Crystal record: Mg2Cl3Br (P-6m2)

The formula and the starting structure were drawn at random, so another structure may well be more stable.

Our DFT code relaxed the cell in PBEsol, with our DFT code's soft PAW datasets, plane waves to 420 eV, Gaussian smearing of 0.02 eV. That geometry also served for the hybrid HSE03 (VASP) and revTPSS (VASP). A copy was also relaxed with the machine-learned potential PET-OMAD-S.

Computing times, on virtual CPUs of a shared Intel Xeon (Granite Rapids) server
Method | k-points | One run
PBEsol (our DFT code) | 6×6×3 | 24 s on 1 CPU
revTPSS (VASP) | 6×6×3 | not given
HSE03 (VASP) | 4×4×2 | not given
PET-OMAD-S | n/a | under 1 s on 1 CPU
One run is the wall time to compute the 6-atom cell from scratch, at fixed geometry with those k-points, plus any analysis of its bands, orbitals and charges, which differs between methods.

The formation energy's elemental references include the Br2 molecule.

The crystal is hexagonal (P-6m2). Its primitive cell in extended XYZ format, in Å:
6
Lattice="4.3236 0 0 -2.1618 3.7443 0 0 0 9.8256" pbc="T T T"
Mg 2.162 1.248 7.449
Mg 2.162 1.248 2.377
Cl 2.162 1.248 0
Cl 0 2.496 7.458
Cl 0 2.496 2.368
Br 2.162 1.248 4.913

Mg has 1 Br at 2.54 and 4 Cl at 2.38 to 2.50 Å.

Property | Method and value
Band gap (eV) | PBEsol gives 2.85, HSE03 gives 3.93, revTPSS gives 3.32
Formation energy (eV/atom) | PBEsol gives −1.640, PET-OMAD-S gives −1.627
Volume per atom (Å³) | PBEsol gives 26.51, PET-OMAD-S gives 26.42
Bulk modulus (GPa) | PBEsol gives 35, PET-OMAD-S gives 36
Harmonic-mean electron mass (m_e) | PBEsol gives 0.362, revTPSS gives 0.375
Shear modulus (GPa) | PBEsol gives 9, PET-OMAD-S gives 9
Highest TO phonon at Γ (cm⁻¹) | PBEsol gives 344, PET-OMAD-S gives 347

In PBEsol the gap is direct; the valence edge is mainly Br p; the conduction edge is mainly Mg s.

At 0 K, PBEsol finds no imaginary vibration at the zone centre, though PET-OMAD-S finds it unstable, with imaginary vibration in a supercell of 24 atoms (down to 28i cm⁻¹).